Relaxed structures: I4/m Ti5Se4(110) on P4/nmm Ta2Se(001)

2 cells of Ti5Se4(110) on 4 of Ta2Se(001), with [001] along [100]; the film is strained by −1.4% and −3.4% in the plane and +1.6% along its normal. The learned potential PET-MAD placed the film on the substrate, for up to three pairs of terminations. DFT then relaxed up to 6 Å on each side of the interface, with the rest of the substrate held and the rest of the film rigid, and the same atoms of each slab alone.

The interface (32 Se, 32 Ta and 20 Ti atoms), relaxed in r2SCAN+rVV10:
84
Lattice="3.3664 0 0 0 13.4656 0 0 0 44.8" pbc="T T F"
Se 3.364 1.685 6.873
Se 3.364 5.052 6.873
Se 3.364 8.418 6.873
Se 3.364 11.784 6.873
Ta 1.68 3.363 8.082
Ta 1.68 6.729 8.082
Ta 1.68 10.096 8.082
Ta 1.68 13.462 8.082
Ta 0.001 1.684 9.684
Ta 0.001 5.05 9.684
Ta 0.001 8.416 9.684
Ta 0.001 11.783 9.684
Ta 1.683 0 11.203
Ta 1.683 3.366 11.203
Ta 1.683 6.733 11.203
Ta 1.683 10.099 11.203
Ta 0 1.683 12.83
Ta 0 5.05 12.83
Ta 0 8.416 12.83
Ta 0 11.782 12.83
Se 1.683 0 14.043
Se 1.683 3.366 14.043
Se 1.683 6.733 14.043
Se 1.683 10.099 14.043
Se 0 1.683 16.82
Se 0 5.05 16.82
Se 0 8.416 16.82
Se 0 11.782 16.82
Ta 1.683 0 18.033
Ta 1.683 3.366 18.033
Ta 1.683 6.733 18.033
Ta 1.683 10.099 18.033
Ta 0 1.683 19.66
Ta 0 5.05 19.66
Ta 0 8.416 19.66
Ta 0 11.782 19.66
Ta 1.683 0 21.21
Ta 1.683 3.367 21.177
Ta 1.683 6.74 21.178
Ta 1.683 10.105 21.182
Ta 0 1.704 22.827
Ta 0 5.074 22.791
Ta 0 8.427 22.784
Ta 0 11.758 22.867
Se 1.683 3.394 24.002
Se 1.683 10.119 24.04
Se 1.683 6.731 24.059
Se 1.684 13.443 24.091
Ti 0.002 0.016 26.284
Se 1.685 1.905 26.713
Se 0.002 8.624 26.67
Ti 1.685 6.717 26.762
Se 1.685 11.743 27.235
Se 0.002 4.919 27.387
Ti 1.685 9.442 28.434
Ti 0.002 2.597 28.527
Ti 1.685 0.433 28.868
Ti 0.002 7.18 28.903
Ti 0.002 11.79 29.205
Ti 1.685 4.966 29.34
Se 0.002 9.449 30.373
Se 1.685 2.663 30.458
Ti 1.685 7.645 31.121
Se 1.685 12.431 31.117
Ti 0.002 0.882 31.163
Se 0.002 5.709 31.158
Se 0.002 1.849 33.534
Ti 0.003 6.661 33.545
Se 1.685 8.582 33.534
Ti 1.686 13.393 33.545
Se 1.686 4.865 34.293
Se 0.003 11.598 34.293
Ti 1.684 2.548 35.368
Ti 0.001 9.28 35.368
Ti 0.004 0.361 35.782
Ti 1.687 7.094 35.782
Ti 0.003 4.881 36.255
Ti 1.686 11.614 36.255
Se 0.002 2.593 37.337
Se 1.685 9.326 37.337
Ti 1.685 0.769 37.812
Ti 0.002 7.502 37.812
Se 1.686 5.63 38.075
Se 0.003 12.363 38.075

The strained slab of I4/m Ti5Se4(110) alone (16 Se and 20 Ti atoms), relaxed in r2SCAN+rVV10:
36
Lattice="3.3664 0 0 0 13.4656 0 0 0 25.6" pbc="T T F"
Se 1.691 1.944 7.06
Se 0.007 8.677 7.06
Ti 0.007 0.064 7.283
Ti 1.691 6.796 7.282
Se 0.007 4.988 7.792
Se 1.691 11.72 7.793
Ti 0.007 2.703 8.889
Ti 1.691 9.436 8.889
Ti 1.691 0.485 9.345
Ti 0.008 7.218 9.345
Ti 1.691 5.022 9.755
Ti 0.008 11.754 9.755
Se 1.691 2.722 10.839
Se 0.008 9.455 10.839
Ti 0.008 0.933 11.573
Se 0.008 5.74 11.597
Ti 1.691 7.666 11.573
Se 1.691 12.473 11.597
Ti 1.692 0.001 13.981
Se 0.008 1.922 13.969
Ti 0.009 6.734 13.981
Se 1.692 8.655 13.969
Se 1.692 4.938 14.729
Se 0.009 11.671 14.729
Ti 1.691 2.621 15.803
Ti 0.008 9.354 15.803
Ti 0.01 0.434 16.217
Ti 1.693 7.167 16.217
Ti 0.009 4.954 16.691
Ti 1.693 11.687 16.691
Se 0.008 2.666 17.773
Se 1.691 9.399 17.773
Ti 1.691 0.842 18.248
Ti 0.008 7.575 18.248
Se 1.692 5.703 18.511
Se 0.009 12.436 18.511
